Relaxed structures: Fm-3m Li2S(111) on Fm-3m LiF(100)

3 cells of Li2S(111) on 5 of LiF(100), with [10-1] along [001]; the film is strained by −0.9% and −4.6% in the plane and +1.2% along its normal. The learned potential PET-MAD placed the film on the substrate, for up to three pairs of terminations. DFT then relaxed up to 6 Å on each side of the interface, with the rest of the substrate held and the rest of the film rigid, and the same atoms of each slab alone.

The interface (45 F, 81 Li and 18 S atoms), relaxed in r2SCAN+rVV10:
144
Lattice="2.8046 2.8046 0 -8.4139 5.6093 0 0 0 50.4" pbc="T T F"
F -1.398 1.402 7.081
F -4.202 4.207 7.081
F -1.398 4.207 7.081
F -7.007 7.011 7.081
F -4.202 7.011 7.081
Li -2.803 2.803 7.164
Li 0.001 2.803 7.164
Li -5.608 5.607 7.164
Li -2.803 5.607 7.164
Li -5.608 8.412 7.164
Li -1.398 1.404 9.097
F -2.802 2.804 9.108
F 0.003 2.804 9.108
Li -4.203 4.209 9.097
Li -1.398 4.209 9.097
F -8.411 5.609 9.108
F -5.607 5.609 9.108
F -2.802 5.609 9.108
Li -7.007 7.013 9.097
Li -4.203 7.013 9.097
Li 0 0 11.097
F -1.402 1.402 11.097
F 1.402 1.402 11.097
Li -2.805 2.805 11.097
Li 0 2.805 11.097
F -4.207 4.207 11.097
F -1.402 4.207 11.097
Li -5.609 5.609 11.097
Li -2.805 5.609 11.097
F -4.207 7.012 11.097
F 0 0 13.08
Li -1.402 1.402 13.08
Li 1.402 1.402 13.08
F -2.805 2.805 13.08
F 0 2.805 13.08
Li -4.207 4.207 13.08
Li -1.402 4.207 13.08
F -5.609 5.609 13.08
F -2.805 5.609 13.08
Li -4.207 7.012 13.08
Li 0 0 15.063
F -1.402 1.402 15.063
F 1.402 1.402 15.063
Li -2.805 2.805 15.063
Li 0 2.805 15.063
F -4.207 4.207 15.063
F -1.402 4.207 15.063
Li -5.609 5.609 15.063
Li -2.805 5.609 15.063
F -4.207 7.012 15.063
F 0 0 17.046
Li -1.402 1.402 17.046
Li 1.402 1.402 17.046
F -2.805 2.805 17.046
F 0 2.805 17.046
Li -4.207 4.207 17.046
Li -1.402 4.207 17.046
F -5.609 5.609 17.046
F -2.805 5.609 17.046
Li -4.207 7.012 17.046
Li -2.798 2.796 19.016
Li 0.015 2.788 19.043
F -4.213 4.214 19.008
F -1.386 4.191 19.016
Li -5.627 5.625 19.046
Li -2.819 5.623 19.009
F -4.228 7.033 19.042
F -1.386 1.387 19.054
F 1.397 1.408 19.067
Li 2.802 2.806 19.057
F -2.82 5.626 20.93
F -2.783 2.785 20.957
Li -4.225 4.225 20.957
Li -1.391 4.196 20.966
F -5.629 5.63 21.047
Li -1.391 1.392 21.062
F 0.029 2.776 21.107
Li -7.001 7 21.133
Li -4.234 7.037 21.081
F -0.018 0.019 21.16
Li -2.785 5.593 22.799
Li -2.865 2.868 22.887
F -4.18 4.182 22.892
F -1.44 4.247 22.85
Li -0.088 2.893 23.093
Li -5.5 5.5 23.147
F -4.155 6.96 23.056
F -1.505 1.506 23.248
F -6.97 6.97 23.319
Li -5.578 8.382 23.286
Li -1.847 1.844 25.221
Li -6.667 6.665 25.271
Li -2.868 5.668 25.521
S -0.341 0.338 26.124
S -1.26 4.061 26.052
S -5.054 5.05 26.076
Li -3.423 3.42 26.919
Li 0.284 2.519 26.981
Li -4.415 7.214 26.97
Li -1.288 4.092 28.549
Li -0.355 0.354 28.583
Li -5.032 5.029 28.557
S 0.279 2.524 29.424
S -3.459 3.457 29.398
S -4.393 7.195 29.422
Li -1.888 1.886 30.26
Li -2.823 5.625 30.26
Li -6.562 6.56 30.26
Li 0.271 2.531 31.881
Li -3.468 3.465 31.881
Li -4.403 7.205 31.881
S -1.899 1.897 32.724
S -2.834 5.636 32.724
S -6.573 6.571 32.724
Li -0.33 0.328 33.566
Li -1.265 4.067 33.566
Li -5.004 5.002 33.566
Li -1.91 1.907 35.188
Li -2.845 5.647 35.188
Li -6.584 6.582 35.188
S -0.341 0.339 36.031
S -1.276 4.078 36.031
S -5.015 5.013 36.031
Li 0.293 2.509 36.873
Li -3.446 3.444 36.873
Li -4.381 7.183 36.873
Li -0.352 0.349 38.495
Li -1.287 4.089 38.495
Li -5.026 5.024 38.495
S 0.283 2.517 39.32
S -3.456 3.452 39.32
S -4.391 7.192 39.32
Li -1.887 1.88 40.171
Li -2.821 5.619 40.171
Li -6.561 6.554 40.171
Li 0.283 2.528 41.77
Li -3.457 3.462 41.77
Li -4.391 7.202 41.77
S -1.895 1.893 42.65
S -2.83 5.633 42.65
S -6.569 6.568 42.65
Li -0.327 0.325 43.364
Li -1.262 4.064 43.364
Li -5.002 4.999 43.364

The strained slab of Fm-3m Li2S(111) alone (36 Li and 18 S atoms), relaxed in r2SCAN+rVV10:
54
Lattice="2.8046 2.8046 0 -8.4139 5.6093 0 0 0 32" pbc="T T F"
Li -1.917 1.911 7.018
Li -2.855 5.652 7.018
Li -6.592 6.587 7.018
S -0.348 0.344 7.729
S -1.284 4.084 7.728
S -5.024 5.018 7.727
Li 0.282 2.519 8.601
Li -3.456 3.455 8.6
Li -4.391 7.194 8.6
Li -0.362 0.357 10.2
Li -1.293 4.095 10.2
Li -5.037 5.029 10.199
S 0.277 2.525 11.053
S -3.462 3.46 11.052
S -4.398 7.198 11.052
Li -1.89 1.889 11.878
Li -2.825 5.628 11.878
Li -6.565 6.563 11.878
Li 0.269 2.534 13.499
Li -3.47 3.469 13.499
Li -4.405 7.208 13.499
S -1.901 1.9 14.342
S -2.836 5.64 14.342
S -6.575 6.574 14.342
Li -0.332 0.331 15.185
Li -1.267 4.07 15.185
Li -5.007 5.005 15.185
Li -1.912 1.91 16.806
Li -2.847 5.65 16.806
Li -6.587 6.585 16.806
S -0.343 0.342 17.649
S -1.278 4.081 17.649
S -5.017 5.016 17.649
Li 0.291 2.512 18.492
Li -3.449 3.447 18.492
Li -4.383 7.186 18.492
Li -0.354 0.352 20.113
Li -1.289 4.092 20.113
Li -5.028 5.027 20.113
S 0.281 2.52 20.939
S -3.459 3.455 20.939
S -4.394 7.195 20.939
Li -1.889 1.883 21.789
Li -2.824 5.622 21.789
Li -6.563 6.557 21.789
Li 0.281 2.531 23.389
Li -3.459 3.466 23.389
Li -4.394 7.205 23.389
S -1.897 1.897 24.268
S -2.832 5.636 24.268
S -6.572 6.571 24.268
Li -0.33 0.328 24.982
Li -1.265 4.067 24.982
Li -5.004 5.002 24.982
